Relaxed point defects in SrZnAs2O7 (P21/c)

Each is one defect in a periodic cell, named by the atoms that it adds and removes. Nearby atoms may have rearranged, and its site needn't be the most stable one. Unless it was free, the lattice is the bulk crystal's, which may come from another functional.

Mn in place of one Zn atom (As16MnO56Sr8Zn7, charge +3, atomic moments summing to 2 μB), relaxed in r2SCAN:
88
Lattice="5.5264 -8.3398 -0.0104 5.5264 8.3398 -0.0104 0.2735 0 13.1261" pbc="T T T"
As 7.331 1.593 0.138
As 1.82 1.591 0.175
O 3.471 1.25 0.298
O 8.988 1.309 0.266
O 7.01 3.299 0.438
O 7.115 -5.024 0.46
O 4.497 -1.507 1.262
O 9.978 -1.413 1.336
Zn 6.491 -1.201 1.44
O 0.997 0.812 1.44
O 6.517 0.789 1.395
Zn 0.93 -1.196 1.485
O 1.966 -2.799 1.952
O 7.481 -2.787 2.014
As 6.945 -4.39 2.084
As 6.932 3.955 2.065
O 5.373 -4.595 2.586
O 5.382 3.796 2.643
Sr 4.421 1.437 2.82
Sr 9.922 1.374 2.821
O 8.073 3.155 3.027
O 2.561 3.2 3.089
O 5.83 -0.99 3.438
O 5.85 7.338 3.499
Sr 3.985 -2.764 3.573
Sr 3.98 5.572 3.726
O 3.023 -0.371 3.865
O 8.523 -0.422 4.014
As 1.469 -0.162 4.423
As 6.935 -0.213 4.459
O 6.411 1.383 4.543
O 6.434 -6.926 4.561
Zn 7.485 2.95 5.049
Zn 7.495 -5.364 5.108
O 7.291 -3.339 5.141
O 7.523 4.985 5.076
O 3.963 -5.549 5.229
O 3.966 2.843 5.255
O 1.398 -0.811 6.067
O 6.655 -0.843 6.087
As 6.729 5.815 6.298
O 5.102 5.424 6.35
O 4.91 -2.99 6.496
As 6.599 -2.549 6.455
As 4.725 -5.76 6.703
As 4.747 2.61 6.726
O 6.417 2.877 6.839
O 6.361 -5.429 6.899
O 4.433 0.878 7.005
O 9.925 0.905 7.053
O 2.13 -2.656 7.785
O 7.413 -2.688 7.908
O 3.844 -4.896 7.953
O 3.959 3.373 8.019
Mn 3.897 -3.024 8.094
Zn 3.904 5.389 8.105
O 4.701 -1.427 8.498
As 4.28 0.237 8.617
O 4.966 6.983 8.557
As 9.902 0.215 8.677
O 2.737 0.422 9.181
O 8.333 0.352 9.211
Sr 7.374 -5.554 9.437
Sr 7.262 2.653 9.426
O 5.492 -7.297 9.639
O 5.494 0.859 9.592
O 3.232 -3.195 9.88
O 8.778 -3.168 10.089
O 5.858 -3.73 10.33
Sr 6.943 -1.372 10.332
Sr 1.356 -1.315 10.36
O 5.971 4.595 10.449
As 4.338 -3.996 10.951
O 9.314 2.771 11.034
As 4.42 4.374 11.027
O 3.906 2.77 11.095
O 4.746 -0.846 11.646
O 10.312 -0.817 11.702
Zn 4.852 1.164 11.68
Zn 10.383 1.201 11.664
O 1.333 1.407 11.81
O 6.851 1.357 11.775
O 4.117 -3.342 12.54
O 4.314 4.997 12.668
O 2.304 -1.266 12.846
O 7.862 -1.331 12.831
As 3.954 -1.618 12.928
As 9.527 -1.636 12.961

Mn in place of one Zn atom (As16MnO56Sr8Zn7, charge -1, atomic moments summing to 3.8 μB), loosely relaxed in r2SCAN:
88
Lattice="5.5264 -8.3398 -0.0104 5.5264 8.3398 -0.0104 0.2735 0 13.1261" pbc="T T T"
As 7.249 1.66 0.099
O 8.913 1.376 0.224
As 1.792 1.6 0.199
O 3.436 1.243 0.264
O 7.14 -5.009 0.505
O 6.927 3.358 0.453
O 4.458 -1.511 1.279
O 9.932 -1.351 1.32
O 6.458 0.823 1.339
Zn 6.443 -1.196 1.42
Zn 0.873 -1.189 1.513
O 0.94 0.838 1.458
O 1.945 -2.765 1.999
As 6.939 -4.371 2.127
O 7.459 -2.774 2.051
As 6.913 3.991 2.105
O 5.352 -4.603 2.587
O 5.353 3.852 2.679
Sr 4.397 1.462 2.788
Sr 9.86 1.357 2.874
O 8.061 3.148 3.003
O 2.529 3.198 3.138
O 5.761 -0.916 3.38
O 5.765 7.35 3.552
Sr 4.037 -2.746 3.691
O 2.957 -0.346 3.76
Sr 3.872 5.548 3.945
O 8.41 -0.423 4.13
As 1.44 -0.166 4.422
As 6.795 -0.187 4.499
O 6.341 1.442 4.479
O 6.409 -6.931 4.577
Zn 7.45 2.931 5.102
O 7.504 4.945 5.059
O 3.911 -5.717 5.243
Zn 7.388 -5.29 5.171
O 7.071 -3.312 5.221
O 3.882 3.022 5.305
O 1.524 -0.835 6.05
O 6.261 -0.731 6.054
O 4.7 -2.813 6.217
O 5.126 5.508 6.264
As 6.772 5.79 6.326
As 6.486 -2.437 6.612
As 4.662 -5.873 6.747
As 4.626 2.626 6.773
O 6.301 -5.5 6.927
O 6.311 2.821 6.868
O 9.998 0.737 7.042
O 4.089 1.008 7.013
O 7.985 -2.026 7.352
O 2.058 -2.757 7.802
O 3.769 -5.094 7.948
Mn 4.035 -2.943 7.964
Zn 3.996 5.439 8.02
O 3.931 3.474 8.075
O 5.852 -2.758 8.3
As 4.205 -0.054 8.514
As 9.951 0.166 8.702
O 5.087 6.963 8.663
O 8.408 0.337 9.305
Sr 7.239 2.59 9.335
O 5.503 0.697 9.441
Sr 7.386 -5.593 9.465
O 2.871 0.474 9.464
O 5.509 -7.267 9.632
O 3.53 -2.981 9.897
O 8.803 -3.12 10.067
Sr 6.933 -1.44 10.248
Sr 1.444 -1.332 10.354
O 6.006 4.579 10.441
O 6.055 -3.882 10.825
As 4.408 -3.954 10.998
O 9.258 2.848 10.982
As 4.437 4.405 10.993
O 3.91 2.812 11.094
Zn 4.781 1.086 11.386
Zn 10.329 1.269 11.621
O 4.801 -0.891 11.689
O 10.348 -0.765 11.702
O 6.788 1.443 11.726
O 1.275 1.456 11.849
O 3.988 -3.345 12.585
O 4.353 5.049 12.636
O 7.856 -1.325 12.785
O 2.284 -1.225 12.845
As 3.925 -1.619 12.943
As 9.517 -1.587 12.928

Mn in place of one Zn atom (As16MnO56Sr8Zn7, charge -3, atomic moments summing to 3.8 μB), loosely relaxed in r2SCAN:
88
Lattice="5.5264 -8.3398 -0.0104 5.5264 8.3398 -0.0104 0.2735 0 13.1261" pbc="T T T"
As 7.235 1.568 0.095
O 3.439 1.298 0.237
O 8.894 1.268 0.249
As 1.805 1.672 0.17
O 6.958 3.294 0.378
O 7.075 -4.952 0.509
O 10.022 -1.428 1.273
O 6.397 0.784 1.342
O 4.46 -1.52 1.354
O 0.958 0.87 1.4
Zn 0.941 -1.154 1.457
Zn 6.461 -1.205 1.516
O 1.93 -2.797 1.92
O 7.541 -2.756 2.025
As 6.926 3.949 2.017
As 7.005 -4.34 2.163
O 5.365 3.751 2.568
O 5.439 -4.509 2.715
Sr 4.387 1.37 2.882
Sr 9.982 1.449 2.885
O 8.116 3.154 2.895
O 2.624 3.164 3.064
O 5.792 7.467 3.41
O 8.468 -0.352 3.535
O 5.805 -1.033 3.573
Sr 3.879 -2.807 3.814
Sr 4.051 5.616 3.76
O 2.958 -0.445 3.87
As 7.036 -0.18 4.385
O 6.423 1.401 4.403
As 1.411 -0.2 4.477
O 6.514 -6.908 4.565
O 7.121 4.924 4.869
Zn 7.371 2.979 5.029
Zn 7.485 -5.295 5.207
O 7.608 -3.335 5.184
O 9.312 2.592 5.207
O 3.927 2.563 5.31
O 1.217 -0.922 6.011
O 7.327 -0.699 5.987
O 4.871 5.43 6.128
O 4.047 -3.539 6.392
As 6.635 -2.448 6.393
As 6.58 5.611 6.405
As 4.517 -5.351 6.723
As 4.658 2.361 6.819
O 6.212 -5.225 6.874
O 6.325 2.658 6.903
O 4.198 0.694 7.121
O 9.952 1.109 7.076
O 7.573 -2.601 7.843
Zn 3.914 5.432 7.839
O 3.905 3.309 8.006
Mn 3.624 -3.033 8.137
O 2.847 -1.308 8.115
O 3.768 -4.988 8.278
O 5.006 7.041 8.468
O 5.163 -1.667 8.631
As 9.993 0.302 8.583
As 4.22 -0.213 8.682
O 8.499 0.383 9.339
Sr 7.416 -5.56 9.412
O 5.565 0.707 9.412
Sr 7.205 2.491 9.429
O 5.622 -7.316 9.619
O 3.125 0.468 9.871
O 8.85 -3.121 10.032
O 3.213 -3.101 10.088
Sr 7.006 -1.423 10.165
Sr 1.393 -1.256 10.273
O 6.035 4.589 10.384
O 5.918 -3.861 10.539
As 4.329 -3.998 11.009
As 4.473 4.408 10.951
O 3.93 2.831 11.08
O 9.26 2.777 11.096
Zn 4.68 1.02 11.288
Zn 10.343 1.211 11.595
O 10.371 -0.788 11.69
O 6.77 1.355 11.73
O 4.937 -0.939 11.763
O 1.273 1.544 11.827
O 4.394 5.029 12.601
O 4.163 -3.395 12.651
O 7.884 -1.358 12.796
O 2.372 -1.259 12.809
As 9.542 -1.617 12.916
As 4.009 -1.658 12.967

Mn in place of one Zn atom (As16MnO56Sr8Zn7, charge -2, atomic moments summing to 2.9 μB), loosely relaxed in r2SCAN:
88
Lattice="5.5264 -8.3398 -0.0104 5.5264 8.3398 -0.0104 0.2735 0 13.1261" pbc="T T T"
As 7.231 1.566 0.09
O 3.447 1.283 0.218
O 8.894 1.282 0.226
As 1.813 1.669 0.168
O 6.941 3.287 0.375
O 7.116 -4.951 0.5
O 4.466 -1.533 1.347
O 10.022 -1.407 1.271
O 6.406 0.765 1.333
O 0.976 0.875 1.407
Zn 0.941 -1.153 1.466
Zn 6.473 -1.227 1.509
O 1.933 -2.801 1.918
O 7.576 -2.762 2.033
As 6.928 3.944 2.015
As 7.029 -4.343 2.155
O 5.376 3.747 2.588
O 5.458 -4.506 2.698
Sr 4.4 1.363 2.874
Sr 10.001 1.456 2.874
O 8.122 3.148 2.89
O 2.62 3.14 3.075
O 5.815 7.469 3.423
O 5.834 -1.047 3.561
O 8.506 -0.343 3.559
Sr 3.894 -2.798 3.766
Sr 4.084 5.621 3.771
O 2.976 -0.434 3.909
As 7.056 -0.187 4.377
O 6.434 1.39 4.401
As 1.424 -0.202 4.502
O 6.502 -6.917 4.627
O 7.157 4.925 4.88
Zn 7.361 2.975 5.003
Zn 7.497 -5.303 5.183
O 7.683 -3.353 5.216
O 9.33 2.742 5.228
O 3.938 2.553 5.301
O 1.216 -0.941 6.032
O 7.335 -0.705 5.984
O 4.917 5.378 6.175
As 6.684 -2.457 6.377
As 6.622 5.594 6.415
O 4.082 -3.367 6.459
As 4.518 -5.331 6.764
As 4.663 2.381 6.808
O 6.199 -5.169 6.913
O 6.333 2.64 6.906
O 4.193 0.698 7.123
O 9.888 1.179 7.105
O 7.579 -2.559 7.864
Zn 3.921 5.442 7.861
O 3.911 3.3 8.014
Mn 3.669 -2.905 8.119
O 2.816 -1.294 8.122
O 3.701 -4.856 8.254
O 5.045 -1.757 8.546
O 5.011 7.076 8.451
As 9.974 0.323 8.6
As 4.188 -0.164 8.676
O 8.478 0.379 9.347
Sr 7.42 -5.529 9.44
O 5.59 0.565 9.415
Sr 7.18 2.483 9.429
O 5.606 -7.277 9.614
O 3.11 0.5 9.853
O 8.866 -3.137 10.033
O 3.216 -3.044 10.07
Sr 7.01 -1.464 10.189
Sr 1.363 -1.235 10.327
O 6.054 4.609 10.369
O 5.891 -3.839 10.522
As 4.301 -3.982 10.994
As 4.502 4.407 10.955
O 3.988 2.816 11.055
O 9.235 2.79 11.051
Zn 4.695 1.006 11.365
Zn 10.334 1.234 11.601
O 4.915 -0.963 11.748
O 10.355 -0.774 11.683
O 6.759 1.348 11.724
O 1.273 1.542 11.826
O 4.134 -3.406 12.642
O 4.423 5.033 12.6
O 7.884 -1.378 12.788
O 2.364 -1.256 12.816
As 9.546 -1.615 12.915
As 3.996 -1.672 12.97

Mn in place of one Zn atom (As16MnO56Sr8Zn7, atomic moments summing to 4.7 μB), relaxed in r2SCAN:
88
Lattice="5.5264 -8.3398 -0.0104 5.5264 8.3398 -0.0104 0.2735 0 13.1261" pbc="T T T"
As 1.816 1.621 0.17
As 7.348 1.62 0.17
O 3.467 1.297 0.31
O 8.998 1.293 0.308
O 7.07 -5.002 0.458
O 7.086 3.339 0.468
O 4.459 -1.417 1.311
O 9.991 -1.435 1.292
Zn 0.925 -1.197 1.442
Zn 6.452 -1.197 1.434
O 0.98 0.823 1.41
O 6.507 0.824 1.408
O 1.98 -2.767 1.998
O 7.506 -2.771 1.982
As 6.978 -4.363 2.095
As 6.981 3.98 2.102
O 5.414 -4.546 2.638
O 5.415 3.786 2.636
Sr 9.967 1.424 2.839
Sr 4.428 1.413 2.854
O 2.592 3.172 3.049
O 8.124 3.187 3.054
O 5.832 -0.99 3.487
O 5.836 7.347 3.483
Sr 3.992 -2.75 3.692
Sr 3.996 5.59 3.672
O 3.014 -0.385 3.923
O 8.539 -0.375 3.856
As 6.983 -0.184 4.418
O 6.447 -6.943 4.549
As 1.445 -0.197 4.451
O 6.448 1.404 4.544
Zn 7.503 -5.373 5.102
O 7.485 -3.36 5.125
Zn 7.504 2.972 5.105
O 7.438 4.992 5.144
O 3.964 -5.632 5.23
O 3.964 2.725 5.231
O 1.329 -0.84 6.085
O 6.925 -0.832 6.054
O 4.988 -2.855 6.183
O 4.922 5.466 6.214
As 6.635 -2.547 6.345
As 6.572 5.783 6.371
As 4.717 -5.836 6.722
As 4.716 2.557 6.726
O 6.361 -5.483 6.872
O 6.363 2.894 6.866
O 4.47 0.84 7.036
O 9.984 0.786 7.011
O 7.351 -2.743 7.855
O 7.3 5.591 7.874
O 3.86 -5.054 7.954
Mn 3.828 -2.974 7.994
O 3.869 3.35 7.963
Zn 3.81 5.368 7.998
O 4.916 -1.357 8.569
O 4.872 6.926 8.571
As 4.369 0.226 8.679
As 9.871 0.179 8.659
O 2.796 0.39 9.208
O 8.306 0.381 9.193
Sr 7.324 -5.585 9.408
Sr 7.33 2.757 9.418
O 5.484 -7.352 9.613
O 5.494 1.037 9.633
O 8.722 -3.181 10.041
O 3.201 -3.177 10.072
Sr 1.36 -1.409 10.267
Sr 6.897 -1.411 10.258
O 5.904 -3.783 10.473
O 5.906 4.553 10.476
As 4.343 -3.975 11.025
As 4.338 4.363 11.003
O 3.806 2.772 11.118
O 9.344 2.771 11.113
O 4.823 -0.817 11.703
O 10.342 -0.822 11.689
Zn 4.879 1.21 11.678
Zn 10.398 1.197 11.662
O 1.335 1.429 11.804
O 6.869 1.435 11.803
O 4.233 5.003 12.638
O 4.247 -3.33 12.656
O 2.33 -1.286 12.8
O 7.856 -1.285 12.792
As 3.981 -1.608 12.944
As 9.504 -1.619 12.929

Mn in place of one Zn atom (As16MnO56Sr8Zn7, charge +2, atomic moments summing to 2.9 μB), relaxed in r2SCAN:
88
Lattice="5.5264 -8.3398 -0.0104 5.5264 8.3398 -0.0104 0.2735 0 13.1261" pbc="T T T"
As 1.815 1.6 0.186
As 7.328 1.599 0.152
O 3.463 1.246 0.309
O 8.987 1.315 0.269
O 7.019 3.309 0.435
O 7.127 -5.015 0.466
O 4.464 -1.502 1.255
O 9.956 -1.408 1.323
Zn 6.448 -1.216 1.428
O 0.969 0.816 1.426
O 6.506 0.795 1.395
Zn 0.897 -1.205 1.458
O 1.96 -2.79 1.951
O 7.486 -2.785 2.009
As 6.966 -4.382 2.098
As 6.946 3.961 2.069
O 5.387 -4.59 2.585
O 5.389 3.799 2.635
Sr 4.427 1.439 2.835
Sr 9.919 1.38 2.819
O 8.087 3.152 3.014
O 2.566 3.178 3.096
Sr 3.977 -2.757 3.542
O 5.799 -0.997 3.466
O 5.821 7.34 3.505
Sr 3.96 5.578 3.68
O 3.002 -0.358 3.868
O 8.504 -0.411 4.013
As 1.444 -0.162 4.417
As 6.912 -0.21 4.452
O 6.412 -6.928 4.586
O 6.401 1.388 4.562
Zn 7.501 2.94 5.047
Zn 7.507 -5.375 5.102
O 7.528 4.982 5.073
O 3.974 -5.544 5.235
O 7.301 -3.347 5.152
O 3.975 2.837 5.264
O 1.393 -0.814 6.067
O 6.673 -0.843 6.098
As 6.731 5.813 6.29
O 5.106 5.416 6.351
O 4.916 -2.988 6.501
As 6.607 -2.545 6.455
As 4.737 -5.762 6.706
As 4.754 2.607 6.735
O 6.369 -5.433 6.918
O 6.418 2.874 6.868
O 4.433 0.872 7.011
O 9.924 0.905 7.058
O 2.137 -2.657 7.778
O 7.411 -2.692 7.915
O 3.848 -4.9 7.955
O 3.948 3.366 8.021
Mn 3.902 -3.029 8.092
Zn 3.9 5.384 8.106
O 4.703 -1.433 8.505
As 4.29 0.234 8.623
O 4.969 6.979 8.552
As 9.91 0.212 8.682
O 2.745 0.416 9.188
O 8.342 0.351 9.22
Sr 7.263 2.649 9.431
Sr 7.385 -5.557 9.452
O 5.504 -7.298 9.634
O 5.509 0.853 9.587
O 3.235 -3.197 9.878
O 8.779 -3.166 10.093
O 5.859 -3.73 10.321
Sr 6.95 -1.372 10.347
Sr 1.353 -1.316 10.361
O 5.973 4.598 10.436
As 4.341 -3.997 10.95
O 9.322 2.77 11.025
As 4.424 4.374 11.024
O 3.922 2.769 11.086
O 4.762 -0.847 11.644
O 10.332 -0.816 11.701
Zn 4.867 1.171 11.709
Zn 10.394 1.202 11.676
O 1.338 1.433 11.81
O 6.858 1.371 11.779
O 4.125 -3.343 12.535
O 4.327 4.999 12.662
O 2.294 -1.276 12.802
O 7.858 -1.338 12.796
As 3.94 -1.612 12.911
As 9.513 -1.632 12.944

Mn in place of one Zn atom (As32MnO112Sr16Zn15, charge +1, atomic moments summing to 3.8 μB), loosely relaxed in r2SCAN:
176
Lattice="11.0528 -8.3398 -0.0209 -11.0528 -8.3398 0.0209 -0.2735 -8.3398 -13.1261" pbc="T T T"
As 7.078 -15.064 -12.965
As 1.553 -23.394 -12.949
As 1.548 -15.055 -12.942
As -3.97 -15.047 -12.946
O -7.852 -15.388 -12.792
O -2.317 -15.372 -12.822
O 3.195 -15.394 -12.805
O 8.728 -15.404 -12.827
O -4.232 -21.685 -12.648
O 1.292 -21.676 -12.649
O -4.23 -13.33 -12.649
O 1.285 -13.337 -12.645
O -6.853 -18.094 -11.786
O -1.328 -18.109 -11.818
O 4.191 -18.105 -11.812
O -1.323 -9.783 -11.83
Zn -4.861 -17.859 -11.667
Zn 0.66 -17.868 -11.681
Zn 6.18 -17.865 -11.684
O 0.707 -15.851 -11.703
O 6.237 -15.851 -11.721
O -10.349 -15.846 -11.692
O -4.805 -15.841 -11.703
Zn 0.667 -9.525 -11.667
O -3.822 -19.449 -11.128
O 1.707 -19.443 -11.117
O -3.812 -11.097 -11.126
O 1.714 -11.102 -11.117
As 1.18 -21.037 -11.014
As -4.342 -12.689 -11.014
As 1.184 -12.695 -11.009
As 6.704 -12.703 -11.036
O -0.386 -21.231 -10.48
O -5.908 -12.881 -10.478
O -0.383 -12.882 -10.477
O 5.141 -12.896 -10.494
Sr -6.884 -15.256 -10.253
Sr 4.155 -15.27 -10.262
Sr 9.684 -15.262 -10.29
Sr -1.368 -15.247 -10.267
O -3.202 -13.485 -10.06
O 2.322 -13.498 -10.06
O 7.849 -13.495 -10.084
O -8.734 -13.49 -10.033
O -5.482 -17.658 -9.616
O 0.025 -17.673 -9.618
O 5.559 -17.665 -9.632
O 0.028 -9.315 -9.628
Sr -1.824 -19.423 -9.477
Sr 3.727 -19.433 -9.43
Sr -1.804 -11.088 -9.418
Sr 3.735 -11.082 -9.426
O -2.777 -17.051 -9.202
O 2.734 -17.075 -9.17
O -2.785 -8.715 -9.197
O 2.735 -8.706 -9.207
As -4.344 -16.857 -8.666
As 1.16 -16.869 -8.671
As 6.701 -16.867 -8.682
As 1.169 -8.524 -8.67
O -4.872 -15.265 -8.556
O 0.645 -15.275 -8.556
O 6.175 -15.273 -8.574
O 0.632 -6.932 -8.541
O 1.578 -20.023 -7.973
Zn -9.338 -13.713 -7.997
Zn -3.821 -13.687 -8.009
Zn 1.714 -13.693 -8.015
Zn 7.22 -13.691 -8.042
O -3.876 -11.673 -7.974
O 1.663 -11.674 -7.978
O 7.205 -11.672 -8.005
O -7.359 -13.924 -7.857
O -1.831 -13.937 -7.878
O 3.704 -13.93 -7.88
O 9.227 -13.896 -7.897
O -4.441 -17.496 -7.029
O 1.004 -17.512 -7.025
O -4.455 -9.166 -7.026
O 1.058 -9.165 -7.036
O -6.366 -11.219 -6.859
O -0.828 -11.233 -6.871
O 4.738 -11.231 -6.87
As 6.384 -10.878 -6.752
O -0.85 -19.593 -6.701
As 0.83 -19.22 -6.695
As -4.715 -10.885 -6.729
As 0.819 -10.887 -6.736
As -6.598 -14.123 -6.368
As -1.069 -14.12 -6.392
As 4.466 -14.12 -6.393
As -1.057 -5.778 -6.405
O 6.118 -13.795 -6.252
O -4.951 -13.789 -6.233
O 0.581 -13.803 -6.245
O 0.579 -5.436 -6.221
O -1.339 -15.85 -6.09
O 4.204 -15.842 -6.098
O -1.37 -7.465 -6.069
O 4.193 -7.503 -6.097
O 7.199 -11.048 -5.285
O -9.465 -11.051 -5.192
O -3.953 -11.078 -5.24
O 1.586 -11.075 -5.25
O -1.919 -4.936 -5.164
O -7.442 -13.337 -5.123
O -1.911 -13.347 -5.141
O 3.631 -13.332 -5.146
Zn -7.468 -11.326 -5.072
Zn -1.963 -11.32 -5.111
Zn 3.578 -11.313 -5.123
Mn 9.254 -11.357 -5.035
O -0.96 -18.075 -4.551
O -0.911 -9.728 -4.571
O 4.636 -9.736 -4.574
As -1.461 -16.448 -4.454
O -6.434 -9.738 -4.543
As 4.095 -8.147 -4.463
As -6.961 -8.145 -4.446
As -1.442 -8.143 -4.438
O -3.019 -16.282 -3.91
O 2.524 -16.289 -3.937
O -3.008 -7.95 -3.907
O 2.526 -7.97 -3.93
Sr -4.002 -13.901 -3.691
Sr 1.558 -13.914 -3.709
Sr -4.025 -5.615 -3.695
Sr 1.58 -5.615 -3.675
O -0.285 -15.718 -3.505
O -5.826 -7.353 -3.484
O -0.303 -7.33 -3.501
O 5.228 -7.347 -3.505
O 8.558 -11.521 -3.201
O -2.578 -11.52 -3.065
O 2.965 -11.514 -3.072
O -8.108 -11.515 -3.027
Sr 1.115 -9.767 -2.865
Sr 6.61 -9.727 -2.869
Sr -4.425 -9.755 -2.847
Sr -9.902 -9.71 -2.794
O 0.128 -12.129 -2.652
O 5.677 -12.112 -2.652
O 0.142 -3.77 -2.69
O -5.403 -12.115 -2.616
As -6.966 -12.309 -2.075
As -1.437 -12.32 -2.115
As 4.106 -12.307 -2.117
As -1.405 -3.989 -2.123
O -1.963 -13.915 -2.012
O 3.578 -13.9 -2.014
O -1.971 -5.56 -2.038
O 3.564 -5.564 -1.992
O 10.075 -9.16 -1.461
Zn -0.909 -15.473 -1.434
O -6.503 -9.164 -1.399
O -0.969 -9.171 -1.428
O 4.555 -9.161 -1.421
Zn -0.919 -7.157 -1.446
Zn -6.44 -7.144 -1.427
Zn 4.61 -7.143 -1.443
O 1.077 -15.249 -1.32
O -4.451 -6.899 -1.313
O 1.064 -6.898 -1.31
O 6.6 -6.914 -1.332
O -1.549 -11.68 -0.48
O 3.989 -11.673 -0.482
O -1.589 -3.324 -0.527
O 3.974 -3.332 -0.462
O -8.987 -9.624 -0.293
O -3.457 -9.618 -0.314
O 2.065 -9.629 -0.323
O 7.585 -9.625 -0.349
As -1.81 -9.961 -0.184
As 3.714 -9.956 -0.18
As -1.818 -1.596 -0.188
As -7.335 -9.952 -0.149
